Relaxed point defects in BaLu2O4 (Cmcm)

Each is one defect in a periodic cell, named by the atoms that it adds and removes. Nearby atoms may have rearranged, and its site needn't be the most stable one. Unless it was free, the lattice is the bulk crystal's, which may come from another functional.

Lu in place of one O atom (Ba10Lu21O39, charge +5), loosely relaxed in r2SCAN:
70
Lattice="-8.399 -5.5371 0 8.399 -5.5371 0 0 0 11.287" pbc="T T T"
Lu -1.847 -1.437 0.526
Lu 1.854 -1.436 0.528
Lu -3.303 -6.98 0.681
Lu 3.314 -6.977 0.682
Lu 0.006 -6.744 0.839
O -1.529 -8.279 0.862
O 1.542 -8.277 0.865
O -3.373 -2.83 1.056
O 0.002 -2.786 1.059
O 3.383 -2.831 1.055
Ba 0.008 -9.484 2.714
O -3.371 -6.276 2.729
O 3.385 -6.272 2.731
O -6.688 -6.206 2.759
O 0.006 -6.217 2.812
O 6.699 -6.207 2.758
Ba -1.793 -4.346 2.831
Ba 1.803 -4.342 2.831
Ba -5.051 -4.196 2.775
Ba 5.062 -4.193 2.776
Lu 0.006 -1.725 2.801
O -1.651 -8.348 4.439
O 1.663 -8.349 4.438
O -3.357 -2.814 4.474
O 0.003 -2.806 4.511
O 3.366 -2.815 4.472
Lu -3.313 -6.982 4.806
Lu 3.321 -6.979 4.807
Lu 0.006 -6.918 4.892
Lu -1.844 -1.374 5.063
Lu 1.854 -1.376 5.064
O 0.007 -11.033 5.619
O -5.017 -5.469 5.633
O -1.676 -5.47 5.59
O 1.686 -5.468 5.591
O 5.027 -5.468 5.638
Lu -1.655 -9.481 6.39
Lu 1.668 -9.481 6.39
Lu -3.379 -4.018 6.398
Lu 0.004 -4.008 6.441
Lu 3.387 -4.013 6.398
O -3.346 -8.119 6.73
O 3.359 -8.117 6.731
O 0.006 -8.087 6.769
O -1.679 -2.6 6.781
O 1.685 -2.6 6.782
Ba -1.698 -6.75 8.418
Ba -5.024 -6.736 8.378
Ba 1.707 -6.749 8.42
Ba 5.035 -6.733 8.39
O -3.33 -4.774 8.406
O 0.004 -4.803 8.416
O 3.339 -4.774 8.404
O -6.753 -4.624 8.442
O 6.764 -4.626 8.44
Ba 0.005 -1.11 8.407
O -1.668 -2.592 10.047
O 1.678 -2.593 10.047
O -3.381 -8.165 10.073
O 3.392 -8.166 10.076
Lu -3.314 -4.009 10.396
Lu 0.004 -3.997 10.36
Lu 3.322 -4.01 10.395
Lu -1.837 -9.651 10.459
Lu 1.842 -9.653 10.463
O 0.011 -10.988 11.187
O -5.016 -5.493 11.168
O -1.645 -5.458 11.215
O 1.656 -5.457 11.213
O 5.027 -5.49 11.171

Lu in place of one O atom (Ba10Lu21O39, charge +2, atomic moments summing to 0.6 μB), loosely relaxed in r2SCAN:
70
Lattice="-8.399 -5.5371 0 8.399 -5.5371 0 0 0 11.287" pbc="T T T"
O -1.636 -5.404 0.001
O -4.866 -5.392 0.062
O 4.864 -5.387 0.064
Lu 0.003 -6.956 0.784
Lu -3.369 -6.913 0.826
Lu 3.371 -6.916 0.819
Lu -1.779 -1.479 0.981
Lu 1.783 -1.47 0.962
O -3.389 -2.845 1.142
O 3.389 -2.84 1.141
O -1.697 -8.298 1.158
O 1.699 -8.302 1.153
O 0.002 -2.763 1.165
Ba 0.006 -9.802 2.812
Ba -1.673 -4.335 2.833
Ba 1.685 -4.332 2.828
Ba -5.035 -4.227 2.809
Ba 5.044 -4.231 2.809
O -3.363 -6.285 2.88
O 0.007 -6.32 2.855
O 3.373 -6.29 2.876
O -6.686 -6.222 2.889
O 6.698 -6.221 2.898
O -3.413 -2.943 4.475
O 0.007 -2.92 4.517
O 3.435 -2.942 4.47
O -1.673 -8.533 4.574
O 1.69 -8.534 4.572
Lu 0.011 -7.168 4.838
Lu -1.75 -1.541 4.814
Lu 1.773 -1.541 4.803
Lu -3.316 -7.083 4.886
Lu 3.335 -7.083 4.883
O -1.649 -5.661 5.641
O 1.66 -5.669 5.64
O -5.072 -5.639 5.739
O 5.086 -5.638 5.736
O 0.007 -0.059 5.675
Lu 0.009 -4.308 6.236
Lu -3.455 -4.117 6.423
Lu 3.484 -4.12 6.423
Lu -1.625 -9.651 6.515
Lu 1.648 -9.65 6.514
O -1.806 -2.83 6.649
O 1.825 -2.849 6.626
O -3.289 -8.26 6.845
O 3.308 -8.261 6.843
O 0.01 -8.249 6.854
Ba 0.033 -1.757 7.673
O 0.007 -4.64 8.405
Ba -5.048 -6.786 8.472
Ba 5.061 -6.795 8.465
Ba -1.666 -6.711 8.461
Ba 1.68 -6.707 8.459
O -3.381 -4.75 8.5
O 3.393 -4.748 8.499
O -6.949 -4.995 8.675
O 6.948 -4.991 8.683
Lu -0.023 -0.544 9.99
O -3.441 -8.062 10.146
O 3.441 -8.068 10.142
O -1.496 -2.333 10.128
O 1.5 -2.34 10.124
O -0.002 -8.185 10.18
Lu -3.326 -4.004 10.514
Lu 3.325 -4.003 10.513
Lu 0.001 -3.945 10.497
Lu -1.846 -9.384 10.578
Lu 1.836 -9.39 10.566
O 1.638 -5.406 11.282

Lu in place of one O atom (Ba10Lu21O39, charge +4, atomic moments summing to 0.4 μB), loosely relaxed in r2SCAN:
70
Lattice="-8.399 -5.5371 0 8.399 -5.5371 0 0 0 11.287" pbc="T T T"
Lu -1.841 -1.404 0.501
Lu 1.852 -1.404 0.5
Lu -3.306 -6.976 0.706
Lu 3.318 -6.976 0.708
Lu 0.005 -6.845 0.774
O -1.608 -8.319 0.995
O 1.618 -8.318 0.994
O -3.361 -2.816 1.054
O 0.004 -2.794 1.05
O 3.371 -2.816 1.053
O -3.393 -6.264 2.75
Ba 0.006 -9.497 2.753
O 3.406 -6.261 2.751
O -6.689 -6.212 2.759
O 0.006 -6.247 2.778
O 6.699 -6.213 2.759
Ba -1.786 -4.369 2.79
Ba 1.798 -4.368 2.789
Ba -5.047 -4.179 2.766
Ba 5.059 -4.178 2.766
Lu 0.005 -1.734 2.782
O -1.66 -8.346 4.448
O 1.671 -8.346 4.447
O -3.354 -2.814 4.468
O 0.004 -2.806 4.497
O 3.363 -2.814 4.468
Lu -3.316 -6.978 4.81
Lu 3.326 -6.978 4.811
Lu 0.005 -6.922 4.871
Lu -1.848 -1.376 5.05
Lu 1.857 -1.375 5.051
O 0.005 -11.032 5.6
O -5.012 -5.474 5.636
O -1.668 -5.463 5.57
O 1.678 -5.463 5.57
O 5.022 -5.473 5.637
Lu -1.659 -9.485 6.399
Lu 1.669 -9.485 6.399
Lu -3.375 -4.014 6.396
Lu 0.004 -4.01 6.43
Lu 3.384 -4.013 6.396
O -3.352 -8.127 6.728
O 3.362 -8.127 6.728
O 0.005 -8.098 6.755
O -1.677 -2.599 6.77
O 1.686 -2.599 6.77
Ba -5.013 -6.73 8.395
Ba -1.695 -6.735 8.402
Ba 1.704 -6.734 8.403
Ba 5.023 -6.729 8.395
O 0.004 -4.768 8.415
O -6.727 -4.683 8.424
O -3.336 -4.749 8.406
O 3.345 -4.749 8.405
O 6.736 -4.684 8.424
Ba 0.005 -1.146 8.408
O -1.672 -2.602 10.048
O 1.682 -2.602 10.048
O -3.36 -8.141 10.084
O 3.372 -8.141 10.085
Lu -1.75 -9.573 10.439
Lu 1.761 -9.573 10.438
Lu -3.347 -4.006 10.404
Lu 0.005 -4.007 10.385
Lu 3.358 -4.007 10.404
O 0.006 -11.014 11.206
O -5.035 -5.467 11.17
O -1.662 -5.462 11.238
O 1.673 -5.463 11.236
O 5.045 -5.466 11.17

Lu in place of one Ba atom (Ba19Lu41O80, charge +1), loosely relaxed in r2SCAN:
140
Lattice="-11.7586 -5.5371 0 -6.7192 0 11.287 -10.0788 11.0742 0" pbc="T T T"
O -13.449 -0.066 0.004
O -10.07 -0.068 0.007
O -6.737 -0.043 0.016
O -3.357 -0.026 0.017
O -18.478 5.51 0.016
O -15.117 5.523 0.009
O -11.755 5.526 0.011
O -8.4 5.524 0.006
O -5.017 5.499 0.013
Lu -15.099 -1.526 0.805
Lu -11.757 -1.533 0.823
Lu -8.416 -1.531 0.802
Lu -5.037 -1.509 0.787
Lu -16.8 4.026 0.791
Lu -13.438 4.016 0.779
Lu -10.076 4.014 0.773
Lu -6.712 4.018 0.783
Lu -20.18 4.063 0.828
Lu -11.735 9.605 0.826
O -15.12 2.623 1.13
O -11.757 2.617 1.123
O -8.395 2.621 1.129
O -5.036 2.63 1.133
O -16.798 8.17 1.135
O -18.51 2.66 1.176
O -13.402 8.201 1.177
O -10.079 8.198 1.196
O -13.301 -3.045 1.273
O -10.216 -3.049 1.274
Lu -11.761 -4.264 2.821
O -15.092 -0.8 2.82
O -8.421 -0.801 2.818
O -5.023 -0.79 2.821
O -11.755 -0.734 2.819
Ba -16.792 1.227 2.819
Ba -13.437 1.245 2.817
Ba -10.08 1.249 2.82
Ba -6.729 1.222 2.821
Ba -3.387 1.252 2.821
O -13.445 4.74 2.821
O -10.079 4.717 2.821
O -6.708 4.746 2.82
O -16.814 4.75 2.822
O -20.402 5.116 2.822
Ba -11.748 6.713 2.822
Ba -8.401 6.714 2.822
Ba -18.449 6.79 2.823
Ba -15.107 6.768 2.822
O -11.515 10.651 2.823
O -13.303 -3.044 4.367
O -10.217 -3.047 4.368
O -16.796 -2.909 4.508
O -15.121 2.622 4.507
O -11.761 2.619 4.512
O -8.399 2.621 4.513
O -21.837 2.661 4.451
O -18.512 2.663 4.464
O -16.795 8.169 4.508
O -13.401 8.198 4.469
Lu -15.103 -1.525 4.835
Lu -11.758 -1.531 4.815
Lu -8.415 -1.528 4.834
Lu -20.181 4.066 4.818
Lu -11.735 9.604 4.82
Lu -16.801 4.025 4.854
Lu -13.442 4.016 4.863
Lu -10.08 4.015 4.869
Lu -6.715 4.016 4.856
Lu -15.115 9.564 4.855
O -13.448 -0.064 5.624
O -10.068 -0.064 5.625
O -16.781 -0.037 5.618
O -6.738 -0.041 5.624
O -18.477 5.509 5.634
O -15.117 5.522 5.642
O -11.757 5.523 5.635
O -8.401 5.524 5.629
O -13.437 11.049 5.629
O -21.835 5.498 5.678
Lu -16.789 -4.081 6.429
Lu -13.414 -4.095 6.414
Lu -11.762 1.443 6.434
Lu -21.837 1.482 6.413
Lu -18.493 1.473 6.417
Lu -15.125 1.45 6.435
Lu -8.395 1.452 6.439
Lu -20.178 6.981 6.421
Lu -16.799 6.996 6.43
Lu -13.423 7.016 6.425
O -15.08 -2.692 6.736
O -20.163 2.896 6.744
O -18.517 8.384 6.732
O -11.747 8.437 6.746
O -11.759 -2.674 6.759
O -13.437 2.845 6.791
O -10.084 2.841 6.794
O -6.714 2.85 6.788
O -16.808 2.852 6.777
O -15.11 8.395 6.777
O -21.839 0.741 8.442
O -18.482 0.719 8.441
O -16.802 -4.812 8.467
Ba -20.16 -1.289 8.472
Ba -16.801 -1.295 8.468
Ba -13.44 -1.301 8.456
Ba -10.078 -1.295 8.457
O -15.118 0.701 8.462
O -11.758 0.706 8.47
O -8.392 0.715 8.476
Ba -25.195 4.26 8.466
Ba -21.835 4.262 8.466
Ba -18.476 4.266 8.465
Ba -15.119 4.267 8.465
Ba -11.756 4.263 8.466
O -23.518 6.278 8.459
O -20.155 6.284 8.471
O -16.801 6.298 8.483
O -13.435 6.289 8.469
Ba -16.8 9.783 8.465
O -20.152 2.844 10.137
O -16.799 2.841 10.135
O -13.43 2.849 10.137
O -18.476 -2.677 10.165
O -15.16 -2.694 10.19
O -11.755 -2.679 10.156
O -10.038 2.843 10.192
O -23.528 2.855 10.155
O -18.469 8.437 10.188
O -15.124 8.433 10.19
Lu -16.821 -4.1 10.509
Lu -18.476 1.441 10.486
Lu -15.11 1.449 10.489
Lu -8.373 1.438 10.51
Lu -21.843 1.456 10.49
Lu -11.745 1.453 10.497
Lu -23.522 6.994 10.502
Lu -20.148 7.017 10.51
Lu -16.801 7.022 10.521
Lu -13.453 7.015 10.511
O -16.796 11.034 11.261
